Relaxed crystal structures

Ca2SbI (I41/amd), relaxed in rev-vdW-DF2:
{"group": "I4_1/amd", "origin": 1, "cell": {"a": 6.333, "c": 13.343}, "sites": [["Sb", "4a", 0, 0, 0], ["I", "4b", 0, 0, 0.5], ["Ca", "8e", 0, 0, 0.2285]]}

NaSbS2 (R-3m), relaxed in optB86b-vdW:
{"group": "R-3m", "cell": {"a": 3.958, "c": 20.106}, "sites": [["Na", "3a", 0, 0, 0], ["Sb", "3b", 0, 0, 0.5], ["S", "6c", 0, 0, 0.2452]]}

TlSbS2 (C2/c), relaxed in optB86b-vdW:
{"group": "C2/c", "cell": {"a": 9.472, "b": 7.856, "c": 6.965, "beta": 122.65}, "sites": [["Sb", "4e", 0, 0.1046, 0.25], ["Tl", "4e", 0, 0.5893, 0.25], ["S", "8f", 0.1886, 0.9021, 0.2231]]}

TlSbS2 (R-3m), relaxed in optB86b-vdW:
{"group": "R-3m", "cell": {"a": 4.021, "c": 22.016}, "sites": [["Tl", "3a", 0, 0, 0], ["Sb", "3b", 0, 0, 0.5], ["S", "6c", 0, 0, 0.2363]]}

CaSb2S4 (R-3m), relaxed in optB86b-vdW:
{"group": "R-3m", "cell": {"a": 3.942, "c": 37.62}, "sites": [["Ca", "3a", 0, 0, 0], ["Sb", "6c", 0, 0, 0.4261], ["S", "6c", 0, 0, 0.1303], ["S", "6c", 0, 0, 0.2899]]}

PbSb2S4 (R-3m), relaxed in rev-vdW-DF2:
{"group": "R-3m", "cell": {"a": 3.989, "c": 38.097}, "sites": [["Pb", "3a", 0, 0, 0], ["Sb", "6c", 0, 0, 0.4285], ["S", "6c", 0, 0, 0.1315], ["S", "6c", 0, 0, 0.2852]]}

NaSbS2 (Pm), relaxed in optB86b-vdW:
{"group": "Pm", "cell": {"a": 4.118, "b": 3.957, "c": 5.844, "beta": 88.21}, "sites": [["Sb", "1a", 0, 0, 0], ["S", "1b", 0.4129, 0.5, 0.9413], ["S", "1a", 0.9588, 0, 0.4084], ["Na", "1b", 0.4579, 0.5, 0.4482]]}

TlSbS2 (Pm), relaxed in rev-vdW-DF2:
{"group": "Pm", "cell": {"a": 4.307, "b": 4, "c": 6.509, "beta": 104.16}, "sites": [["Sb", "1a", 0, 0, 0], ["S", "1b", 0.3791, 0.5, 0.9685], ["S", "1a", 1.0743, 0, 0.3736], ["Tl", "1b", 0.6119, 0.5, 0.507]]}
